Relaxed structures: Fm-3m ThSe(100) on P4/nmm ZrSiSe(001)

4 cells of ThSe(100) on 5 of ZrSiSe(001), with [01-1] along [120]; the film is strained by −3.7% and −3.7% in the plane and +1.7% along its normal. The learned potential PET-MAD placed the film on the substrate, for up to three pairs of terminations. DFT then relaxed up to 6 Å on each side of the interface, with the rest of the substrate held and the rest of the film rigid, and the same atoms of each slab alone.

The interface (36 Se, 20 Si, 16 Th and 20 Zr atoms), relaxed in r2SCAN+rVV10:
92
Lattice="3.6095 7.2191 0 -7.2191 3.6095 0 0 0 40.96" pbc="T T F"
Se -5.417 3.612 6.57
Se -1.807 3.612 6.57
Se 1.802 3.612 6.57
Se -1.807 7.221 6.57
Se 1.802 7.221 6.57
Zr -3.612 1.806 7.699
Zr -0.002 1.806 7.699
Zr -3.612 5.416 7.699
Zr -0.002 5.416 7.699
Zr -3.612 9.025 7.699
Si -0.002 0.001 9.844
Si -1.808 1.804 9.844
Si -3.612 3.61 9.844
Si -0.002 3.61 9.844
Si -5.418 5.413 9.844
Si -1.808 5.413 9.844
Si 1.801 5.413 9.844
Si -3.612 7.22 9.844
Si -0.003 7.22 9.844
Si -1.808 9.023 9.844
Zr -5.414 3.61 11.996
Zr -1.805 3.61 11.996
Zr 1.805 3.61 11.996
Zr -1.805 7.219 11.996
Zr 1.805 7.219 11.996
Se -3.61 1.805 13.03
Se 0 1.805 13.03
Se -3.61 5.414 13.03
Se 0 5.414 13.03
Se -3.61 9.024 13.03
Se -5.414 3.61 15.194
Se -1.805 3.61 15.194
Se 1.805 3.61 15.194
Se -1.805 7.219 15.194
Se 1.805 7.219 15.194
Zr -3.61 1.805 16.228
Zr 0 1.805 16.228
Zr -3.61 5.414 16.228
Zr 0 5.414 16.228
Zr -3.61 9.024 16.228
Si -1.803 1.782 18.368
Si -3.634 3.604 18.368
Si 0.024 3.615 18.368
Si -5.414 5.414 18.394
Si -1.807 5.437 18.369
Si 1.806 5.407 18.396
Si -3.605 7.218 18.396
Si 0 7.219 18.394
Si 3.606 7.219 18.395
Si -1.806 9.03 18.396
Zr -1.806 3.609 20.401
Zr -5.427 3.602 20.511
Zr -5.401 7.226 20.51
Zr -1.831 7.226 20.524
Zr 1.833 7.212 20.523
Se 0.017 1.883 21.718
Se -3.629 5.334 21.729
Se -0.064 5.448 21.677
Se 0.067 8.989 21.678
Se -3.608 9.025 21.871
Th -1.789 3.606 23.616
Th 0.022 7.215 24.102
Se -0.984 1.008 24.873
Se -4.361 2.704 24.86
Se 0.784 4.5 24.859
Se -2.582 6.215 24.87
Th -3.596 9.024 25.036
Th -5.388 5.408 25.108
Th -0.84 0.858 27.784
Th -4.535 2.723 27.782
Th 0.979 4.486 27.782
Th -2.728 6.33 27.782
Se 0.018 7.211 28.027
Se -1.778 3.598 28.15
Se -5.396 5.406 28.187
Se -3.58 9.011 28.181
Se -0.88 0.89 30.74
Se -4.489 2.695 30.74
Se 0.925 4.5 30.74
Se -2.685 6.304 30.74
Th -1.783 3.598 31.302
Th -5.393 5.403 31.302
Th 0.022 7.207 31.302
Th -3.588 9.012 31.302
Th -0.888 0.88 33.7
Th -4.498 2.685 33.7
Th 0.916 4.489 33.7
Th -2.693 6.294 33.7
Se -1.792 3.588 34.478
Se -5.401 5.393 34.478
Se 0.013 7.197 34.478
Se -3.596 9.002 34.478

The strained slab of Fm-3m ThSe(100) alone (16 Se and 16 Th atoms), relaxed in r2SCAN+rVV10:
32
Lattice="3.6095 7.2191 0 -7.2191 3.6095 0 0 0 24" pbc="T T F"
Se -1.053 1.002 7.041
Se -4.663 2.807 7.041
Se 0.752 4.612 7.041
Se -2.858 6.417 7.041
Th -1.956 3.71 7.772
Th -5.565 5.514 7.772
Th -0.151 7.319 7.772
Th -3.76 9.124 7.772
Th -1.052 1.005 10.27
Th -4.662 2.81 10.27
Th 0.752 4.615 10.27
Th -2.857 6.42 10.27
Se -1.955 3.713 10.822
Se -5.564 5.517 10.822
Se -0.15 7.322 10.822
Se -3.759 9.127 10.822
Se -1.052 1.006 13.304
Se -4.661 2.811 13.304
Se 0.753 4.616 13.304
Se -2.856 6.421 13.304
Th -1.955 3.714 13.865
Th -5.564 5.519 13.865
Th -0.15 7.324 13.865
Th -3.76 9.129 13.865
Th -1.06 0.996 16.264
Th -4.67 2.801 16.264
Th 0.745 4.606 16.264
Th -2.865 6.411 16.264
Se -1.963 3.704 17.041
Se -5.573 5.509 17.041
Se -0.158 7.314 17.041
Se -3.768 9.119 17.041
